Relaxed surfaces of SrNi3B (P6/mmm)

Miller indices refer to the conventional cell with roughly a = 5.2 Å, c = 6.7 Å. A slab's termination, or an adsorbate's site, needn't be the most stable one. Unless it was free, the lattice is the bulk crystal's, which may come from another functional.

A (0001) slab (4 B, 12 Ni and 4 Sr atoms), relaxed in RPBE with the first 13 atoms held:
20
Lattice="5.1561 0 0 0 8.9306 0 0 0 22.8082" pbc="T T F"
Sr 0 0 6.812
Ni 2.578 0 8.753
Ni 1.289 2.233 8.753
Ni 3.867 2.233 8.753
Ni 0 4.465 8.753
Ni 1.289 6.698 8.753
Ni 3.867 6.698 8.753
Sr 0 0 10.154
B 2.578 1.488 10.154
B 0 2.977 10.154
Sr 2.578 4.465 10.154
B 0 5.954 10.154
B 2.578 7.442 10.154
Ni 2.578 0 11.52
Ni 1.296 2.263 11.551
Ni 3.86 2.263 11.551
Ni 0 4.465 11.599
Ni 1.296 6.668 11.551
Ni 3.86 6.668 11.551
Sr 2.578 4.465 13.516

A (0001) slab with H added as an adsorbate (4 B, 1 H, 12 Ni and 4 Sr atoms), relaxed in RPBE with the first 13 atoms held:
21
Lattice="5.1561 0 0 0 8.9306 0 0 0 22.8082" pbc="T T F"
Sr 0 0 6.812
Ni 2.578 0 8.753
Ni 1.289 2.233 8.753
Ni 3.867 2.233 8.753
Ni 0 4.465 8.753
Ni 1.289 6.698 8.753
Ni 3.867 6.698 8.753
Sr 0 0 10.154
B 2.578 1.488 10.154
B 0 2.977 10.154
Sr 2.578 4.465 10.154
B 0 5.954 10.154
B 2.578 7.442 10.154
Ni 2.578 0.03 11.543
Ni 1.299 6.669 11.547
Ni 3.857 6.669 11.547
Ni 1.324 2.257 11.588
Ni 3.832 2.258 11.588
Ni 0 4.461 11.586
H 2.578 1.54 12.603
Sr 2.578 4.513 13.528

A (0001) slab with H added as an adsorbate (4 B, 1 H, 12 Ni and 4 Sr atoms), relaxed in RPBE with the first 13 atoms held:
21
Lattice="5.1561 0 0 0 8.9306 0 0 0 22.8082" pbc="T T F"
Sr 0 0 6.812
Ni 2.578 0 8.753
Ni 1.289 2.233 8.753
Ni 3.867 2.233 8.753
Ni 0 4.465 8.753
Ni 1.289 6.698 8.753
Ni 3.867 6.698 8.753
Sr 0 0 10.154
B 2.578 1.488 10.154
B 0 2.977 10.154
Sr 2.578 4.465 10.154
B 0 5.954 10.154
B 2.578 7.442 10.154
Ni 2.578 0 11.529
Ni 1.301 2.244 11.534
Ni 3.857 2.244 11.533
Ni 1.301 6.687 11.534
Ni 3.857 6.687 11.533
Ni 0.005 4.465 11.708
H 0.016 4.465 13.31
Sr 2.595 4.465 13.517
